Relaxed structures: P21/c La2Si2O7(100) on I4/mcm BaTe2(100)

1 cell of La2Si2O7(100) on 2 of BaTe2(100), with [010] along [001]; the film is strained by +2.2% and +1.7% in the plane and −1.5% along its normal. The learned potential PET-MAD placed the film on the substrate, for up to three pairs of terminations. DFT then relaxed up to 6 Å on each side of the interface, with the rest of the substrate held and the rest of the film rigid, and the same atoms of each slab alone.

The interface (28 Ba, 32 La, 112 O, 32 Si and 56 Te atoms), relaxed in r2SCAN+rVV10:
260
Lattice="0 8.9406 0 -14.4125 0 0 0 0 60.48" pbc="T T F"
Te -11.925 0.007 7.874
Te -4.718 0.007 7.874
Te -9.694 4.472 7.871
Te -2.487 4.472 7.871
Ba -7.207 2.237 9.026
Ba 0 2.237 9.026
Ba -14.408 6.707 9.023
Ba -7.202 6.707 9.023
Te -11.713 4.472 9.778
Te -4.506 4.472 9.778
Te -9.903 8.939 9.781
Te -2.697 8.939 9.781
Te -13.46 -0.001 11.524
Te -6.254 -0.001 11.524
Te -8.159 4.476 11.525
Te -0.953 4.476 11.525
Ba -10.811 2.234 12.496
Ba -3.605 2.234 12.496
Ba -10.81 6.705 12.497
Ba -3.604 6.705 12.497
Te -8.193 0 13.512
Te -0.987 0 13.512
Te -13.425 4.47 13.512
Te -6.219 4.47 13.512
Te -11.797 0 15.14
Te -4.59 0 15.14
Te -9.822 4.47 15.14
Te -2.616 4.47 15.14
Ba -7.206 2.235 16.128
Ba 0 2.235 16.128
Ba -7.206 6.705 16.128
Ba 0 6.705 16.128
Te -9.822 0 17.115
Te -2.616 0 17.115
Te -11.797 4.47 17.115
Te -4.59 4.47 17.115
Te -13.425 0 18.744
Te -6.219 0 18.744
Te -8.193 4.47 18.744
Te -0.987 4.47 18.744
Ba -10.809 2.235 19.731
Ba -3.603 2.235 19.731
Ba -10.809 6.705 19.731
Ba -3.603 6.705 19.731
Te -8.193 0 20.718
Te -0.987 0 20.718
Te -13.425 4.47 20.718
Te -6.219 4.47 20.718
Te -11.797 0 22.347
Te -4.59 0 22.347
Te -9.822 4.47 22.347
Te -2.616 4.47 22.347
Ba -7.206 2.235 23.334
Ba 0 2.235 23.334
Ba -7.206 6.705 23.334
Ba 0 6.705 23.334
Te -9.822 0 24.321
Te -2.616 0 24.321
Te -11.797 4.47 24.321
Te -4.59 4.47 24.321
Te -13.425 0 25.95
Te -6.219 0 25.95
Te -8.193 4.47 25.95
Te -0.987 4.47 25.95
Ba -10.798 2.23 26.941
Ba -10.789 6.693 26.944
Ba -3.623 2.245 26.975
Ba -3.609 6.698 27.025
Te -8.135 0.085 27.983
Te -0.935 0.097 27.991
Te -13.469 4.37 27.956
Te -6.336 4.449 28.057
Te -11.693 8.912 29.549
Te -4.785 0.036 29.561
Te -2.515 4.335 29.69
Te -9.796 4.449 29.671
Ba -0.011 6.683 30.261
Ba -7.328 6.772 30.451
Ba -14.175 2.097 30.833
Ba -7.185 2.318 30.858
Te -2.576 8.684 31.203
Te -4.645 4.613 31.445
Te -11.932 4.76 31.415
Te -9.883 0.082 31.666
O -0.427 1.833 33.373
La -3.05 2.189 33.394
O -7.59 3.238 33.356
La -10.163 3.109 33.613
O -12.34 2.443 34.246
O -5.109 2.659 34.375
Si -13.925 2.553 34.54
O -2.585 4.05 34.507
O -9.799 1.101 34.594
Si -6.707 2.659 34.614
O -9.751 5.204 34.558
O -2.749 0.315 34.655
O -14.355 4.111 34.699
O -7.174 1.129 34.934
O -1.247 6.361 34.867
La -0.386 8.396 35.089
Si -1.332 4.808 35.222
La -7.471 5.892 35.202
O -5.089 6.069 35.382
O -12.385 8.266 35.353
Si -8.589 0.529 35.497
O -8.483 7.876 35.554
O -6.96 3.603 35.942
O -14.181 1.756 35.964
Si -10.304 5.043 36.095
Si -3.161 0.349 36.23
O -10.405 3.436 36.287
O -11.706 5.8 36.359
La -11.544 1.355 36.46
La -4.228 3.968 36.472
O -4.561 8.517 36.526
O -3.173 1.895 36.699
Si -5.005 6.968 36.742
Si -12.297 7.287 36.656
O -1.632 4.536 36.814
O -8.961 0.991 37.016
O -1.896 8.605 37
O -9.091 5.546 37.06
O -13.84 7.242 37.154
O -6.511 6.83 37.347
O -3.988 6.192 37.76
O -11.352 8.065 37.753
La -1.053 2.18 38.102
La -8.255 3.226 38.113
La -1.42 6.537 38.274
La -8.613 7.728 38.268
O -12.74 1.854 38.553
O -5.553 3.572 38.551
O -3.073 2.891 39.33
O -7.802 1.22 39.388
O -10.269 2.637 39.353
O -0.6 4.184 39.395
O -0.695 0.165 39.522
O -7.896 5.266 39.529
Si -11.852 2.655 39.673
Si -4.65 2.792 39.676
O -5.153 1.258 39.871
O -12.357 4.187 39.867
La -5.424 5.931 39.907
O -13.82 6.431 39.863
O -6.649 7.931 39.88
La -12.621 8.433 39.917
Si -6.583 0.566 40.239
Si -13.793 4.86 40.232
O -2.796 6.215 40.291
O -9.998 8.13 40.296
O -12.023 1.755 41.045
Si -1.028 0.383 41.108
O -4.809 3.676 41.056
Si -8.228 5.028 41.113
La -9.4 1.453 41.429
La -2.181 3.961 41.439
O -0.958 1.957 41.474
O -8.204 3.458 41.481
O -9.661 5.706 41.487
O -2.46 8.634 41.475
Si -2.957 7.098 41.671
Si -10.17 7.236 41.673
O -6.918 0.788 41.824
O -14.128 4.628 41.817
O -7.003 5.7 41.948
O -4.534 6.994 42.019
O -11.753 7.261 41.991
O -14.223 8.664 41.957
O -2.064 6.324 42.791
O -9.288 8.044 42.787
La -13.387 2.175 43.061
La -6.174 3.255 43.066
La -13.773 6.635 43.228
La -6.559 7.712 43.233
O -10.664 1.858 43.504
O -3.469 3.57 43.505
O -5.729 1.22 44.337
O -8.195 2.637 44.303
O -0.999 2.891 44.279
O -12.939 4.184 44.344
O -13.034 0.165 44.471
O -5.822 5.266 44.478
Si -9.778 2.655 44.622
Si -2.577 2.792 44.625
O -3.079 1.258 44.819
O -10.283 4.187 44.816
O -11.747 6.431 44.812
O -4.575 7.931 44.829
La -3.351 5.931 44.856
La -10.548 8.433 44.866
Si -4.509 0.566 45.188
Si -11.719 4.86 45.181
O -0.723 6.215 45.24
O -7.924 8.13 45.245
O -9.95 1.755 45.994
O -2.736 3.676 46.005
Si -13.367 0.383 46.057
Si -6.154 5.028 46.062
La -7.327 1.453 46.378
O -13.297 1.957 46.423
O -6.131 3.458 46.43
La -0.107 3.961 46.389
O -7.587 5.706 46.436
O -0.387 8.634 46.425
Si -0.884 7.098 46.62
Si -8.096 7.236 46.622
O -4.844 0.788 46.773
O -12.055 4.628 46.766
O -4.929 5.7 46.897
O -9.68 7.261 46.94
O -12.15 8.664 46.906
O -2.461 6.994 46.968
O -14.383 6.316 47.72
O -7.205 8.038 47.726
La -11.335 2.101 48.066
La -4.126 3.315 48.069
La -11.719 6.636 48.178
La -4.506 7.712 48.184
O -8.699 1.753 48.543
O -1.504 3.661 48.552
O -6.165 2.398 48.944
O -13.383 3.023 48.928
O -3.589 1.12 49.257
O -10.795 4.295 49.257
O -3.808 5.535 49.347
O -10.992 8.81 49.34
Si -7.662 2.529 49.549
Si -0.46 2.883 49.549
O -0.924 1.337 49.743
O -8.132 4.07 49.752
La -1.207 5.847 49.816
La -8.411 8.507 49.827
O -9.488 6.388 50.115
O -2.29 7.962 50.101
Si -2.328 0.653 50.167
Si -9.536 4.757 50.172
O -13.104 6.221 50.21
O -5.892 8.118 50.212
O -11.518 1.911 50.797
O -4.304 3.496 50.82
Si -11.365 0.32 50.871
O -7.578 1.641 50.91
O -0.37 3.764 50.913
Si -4.162 5.088 50.882
La -5.175 1.437 51.175
La -12.381 3.974 51.174
O -5.547 5.753 51.433
O -12.755 8.593 51.408
O -2.724 0.911 51.732
O -9.939 4.495 51.735
Si -13.189 7.044 51.652
Si -5.982 7.305 51.661
O -2.926 5.668 51.77
O -10.138 8.688 51.776
O -0.334 6.987 52.08
O -7.539 7.369 52.091
O -12.112 6.251 52.579
La -9.725 6.634 52.59
La -2.516 7.718 52.589
O -4.903 8.104 52.583

The strained slab of P21/c La2Si2O7(100) alone (32 La, 112 O and 32 Si atoms), relaxed in r2SCAN+rVV10:
176
Lattice="0 8.9406 0 -14.4125 0 0 0 0 32" pbc="T T F"
O -0.592 1.779 6.55
La -2.985 2.173 6.554
La -10.189 3.27 6.555
O -7.796 3.66 6.556
O -12.384 2.534 7.058
O -5.176 2.903 7.065
O -2.795 0.052 7.428
O -9.797 1.211 7.365
O -2.596 4.229 7.367
O -9.995 5.396 7.426
Si -13.943 2.589 7.488
Si -6.735 2.854 7.497
O -7.178 1.302 7.717
O -14.385 4.143 7.695
La -7.541 5.912 8.005
La -0.337 8.47 8.001
O -5.149 6.128 8.227
O -12.356 8.257 8.227
Si -8.567 0.638 8.268
Si -1.359 4.808 8.256
O -1.216 6.399 8.291
O -8.417 7.986 8.312
O -14.041 1.782 8.935
O -6.827 3.669 8.939
Si -3.191 0.302 8.995
Si -10.395 5.142 8.992
O -3.209 1.929 9.094
O -10.42 3.514 9.082
La -11.514 1.401 9.323
La -4.303 4.04 9.333
O -11.805 5.826 9.404
O -4.601 8.56 9.408
Si -5.059 7.007 9.597
Si -12.271 7.377 9.597
O -8.94 1.084 9.798
O -1.716 4.364 9.79
O -9.131 5.621 9.894
O -1.927 8.757 9.893
O -6.55 6.856 10.214
O -13.767 7.52 10.201
O -4.009 6.232 10.592
O -11.228 8.152 10.598
La -1.014 2.18 10.978
La -8.218 3.268 10.986
La -1.4 6.563 11.086
La -8.604 7.815 11.092
O -12.727 1.864 11.411
O -5.546 3.588 11.421
O -7.791 1.228 12.241
O -10.258 2.645 12.206
O -3.062 2.899 12.182
O -0.589 4.192 12.248
O -0.684 0.174 12.375
O -7.885 5.275 12.382
Si -11.841 2.664 12.525
Si -4.639 2.801 12.529
O -5.142 1.266 12.723
O -12.346 4.195 12.72
O -13.809 6.439 12.716
O -6.638 7.94 12.732
La -5.413 5.94 12.759
La -12.611 8.442 12.77
Si -6.572 0.575 13.092
Si -13.782 4.869 13.085
O -2.785 6.224 13.144
O -9.987 8.138 13.148
O -12.012 1.763 13.897
O -4.798 3.684 13.908
Si -1.017 0.392 13.961
Si -8.217 5.037 13.966
La -9.389 1.461 14.281
O -0.947 1.965 14.327
O -8.193 3.467 14.333
La -2.17 3.969 14.292
O -9.65 5.714 14.339
O -2.449 8.643 14.328
Si -2.946 7.107 14.523
Si -10.159 7.245 14.525
O -6.907 0.796 14.677
O -14.117 4.637 14.67
O -6.992 5.708 14.8
O -11.742 7.269 14.844
O -14.212 8.673 14.809
O -4.523 7.002 14.872
O -2.053 6.332 15.643
O -9.277 8.053 15.64
La -13.376 2.183 15.914
La -6.164 3.264 15.919
La -13.762 6.643 16.081
La -6.548 7.721 16.085
O -10.653 1.866 16.357
O -3.458 3.579 16.358
O -0.988 2.899 17.131
O -5.718 1.228 17.19
O -8.184 2.645 17.155
O -12.928 4.192 17.197
O -13.023 0.174 17.324
O -5.811 5.275 17.331
Si -9.767 2.664 17.474
Si -2.566 2.801 17.478
O -3.068 1.266 17.672
O -10.272 4.195 17.669
La -3.34 5.94 17.708
O -11.736 6.439 17.665
O -4.564 7.94 17.681
La -10.537 8.442 17.719
Si -4.498 0.575 18.041
Si -11.708 4.869 18.034
O -0.712 6.224 18.093
O -7.913 8.138 18.097
O -9.939 1.763 18.846
Si -13.356 0.392 18.91
O -2.725 3.684 18.857
Si -6.143 5.037 18.915
La -7.316 1.461 19.23
La -0.097 3.969 19.241
O -13.286 1.965 19.276
O -6.12 3.467 19.282
O -7.576 5.714 19.288
O -0.376 8.643 19.277
Si -0.873 7.107 19.472
Si -8.085 7.245 19.474
O -4.833 0.796 19.626
O -12.044 4.637 19.619
O -4.918 5.708 19.75
O -2.45 7.002 19.821
O -9.669 7.269 19.793
O -12.139 8.673 19.759
O -14.372 6.325 20.573
O -7.194 8.047 20.579
La -11.325 2.11 20.919
La -4.115 3.323 20.921
La -11.708 6.645 21.03
La -4.495 7.721 21.037
O -8.688 1.761 21.396
O -1.493 3.67 21.405
O -6.154 2.406 21.797
O -13.372 3.031 21.781
O -3.578 1.128 22.11
O -10.784 4.303 22.109
O -3.797 5.544 22.2
O -10.982 8.818 22.193
Si -7.651 2.537 22.401
Si -0.449 2.891 22.402
O -0.913 1.346 22.596
O -8.121 4.079 22.605
La -1.196 5.856 22.669
La -8.4 8.515 22.68
Si -2.317 0.662 23.02
Si -9.525 4.766 23.025
O -9.477 6.396 22.968
O -2.279 7.97 22.954
O -13.093 6.229 23.062
O -5.881 8.127 23.065
O -11.507 1.919 23.649
Si -11.354 0.329 23.723
O -4.293 3.504 23.673
Si -4.151 5.096 23.735
O -7.567 1.65 23.763
O -0.359 3.772 23.765
La -5.164 1.446 24.028
La -12.37 3.983 24.026
O -5.536 5.762 24.286
O -12.744 8.601 24.26
Si -13.178 7.053 24.505
Si -5.971 7.314 24.514
O -2.713 0.92 24.584
O -9.928 4.503 24.587
O -2.915 5.676 24.623
O -10.127 8.697 24.628
O -0.323 6.996 24.933
O -7.528 7.377 24.944
O -12.101 6.26 25.432
La -9.714 6.643 25.443
La -2.505 7.726 25.442
O -4.892 8.112 25.436
